Relaxed crystal structures

Ti6Sn2O (I4/mmm), relaxed in r2SCAN:
{"group": "I4/mmm", "cell": {"a": 5.788, "c": 8.706}, "sites": [["Ti", "4e", 0, 0, 0.2465], ["Ti", "8h", 0.262, 0.262, 0], ["Sn", "4d", 0, 0.5, 0.25], ["O", "2a", 0, 0, 0]]}

Ti2Sb2O (I4/mmm), relaxed in r2SCAN:
{"group": "I4/mmm", "cell": {"a": 4.012, "c": 13.195}, "sites": [["Ti", "4c", 0, 0.5, 0], ["O", "2a", 0, 0, 0], ["Sb", "4e", 0, 0, 0.3448]]}

Ti2Sb2O (P4/mmm), relaxed in r2SCAN:
{"group": "P4/mmm", "cell": {"a": 4.032, "c": 6.826}, "sites": [["Ti", "2f", 0, 0.5, 0], ["O", "1a", 0, 0, 0], ["Sb", "2h", 0.5, 0.5, 0.2896]]}

Ti4Sb3O2 (P4/mmm), relaxed in r2SCAN:
{"group": "P4/mmm", "cell": {"a": 4.044, "c": 10.897}, "sites": [["Ti", "4i", 0, 0.5, 0.189], ["O", "2g", 0, 0, 0.1775], ["Sb", "1c", 0.5, 0.5, 0], ["Sb", "2h", 0.5, 0.5, 0.367]]}

Ti4Bi3O2 (P4/mmm), relaxed in r2SCAN:
{"group": "P4/mmm", "cell": {"a": 4.03, "c": 12.206}, "sites": [["Ti", "4i", 0, 0.5, 0.1797], ["O", "2g", 0, 0, 0.17], ["Bi", "1c", 0.5, 0.5, 0], ["Bi", "2h", 0.5, 0.5, 0.3535]]}

Ti4Bi3O2 (P4/mmm), no spin, relaxed in r2SCAN:
{"group": "P4/mmm", "cell": {"a": 4.024, "c": 12.015}, "sites": [["Ti", "4i", 0, 0.5, 0.1834], ["O", "2g", 0, 0, 0.1729], ["Bi", "1c", 0.5, 0.5, 0], ["Bi", "2h", 0.5, 0.5, 0.3586]]}

Ti2InAs2O (I4/mcm), relaxed in r2SCAN:
{"group": "I4/mcm", "cell": {"a": 5.618, "c": 15}, "sites": [["In", "4a", 0, 0, 0.25], ["Ti", "8h", 0.2225, 0.7225, 0], ["As", "8g", 0, 0.5, 0.1215], ["O", "4c", 0, 0, 0]]}

KTi2As2O (I4/mcm), relaxed in r2SCAN:
{"group": "I4/mcm", "cell": {"a": 5.66, "c": 15.29}, "sites": [["K", "4a", 0, 0, 0.25], ["Ti", "8h", 0.2244, 0.7244, 0], ["As", "8g", 0, 0.5, 0.1172], ["O", "4c", 0, 0, 0]]}

CsTi2As2O (I4/mcm), relaxed in r2SCAN:
{"group": "I4/mcm", "cell": {"a": 5.689, "c": 16.671}, "sites": [["Cs", "4a", 0, 0, 0.25], ["Ti", "8h", 0.2252, 0.7252, 0], ["As", "8g", 0, 0.5, 0.1067], ["O", "4c", 0, 0, 0]]}

CsTi2As2O (Pmmn), relaxed in r2SCAN:
{"group": "Pmmn", "origin": 2, "cell": {"a": 10.626, "b": 4.134, "c": 7.634}, "sites": [["Cs", "2b", 0.25, 0.75, 0.5249], ["Ti", "4f", 0.0838, 0.25, 0.1098], ["As", "4f", 0.0264, 0.25, 0.7894], ["O", "2a", 0.25, 0.25, 0.1731]]}

CsTi2As2O (Amm2), relaxed in r2SCAN:
{"group": "Amm2", "cell": {"a": 4.058, "b": 4.029, "c": 17.463}, "sites": [["O", "2a", 0, 0, 0], ["Ti", "2b", 0.5, 0, -0.001], ["Ti", "2a", 0, 0, 0.4988], ["As", "2b", 0.5, 0, 0.6009], ["As", "2b", 0.5, 0, 0.4013], ["Cs", "2a", 0, 0, 0.2297]]}
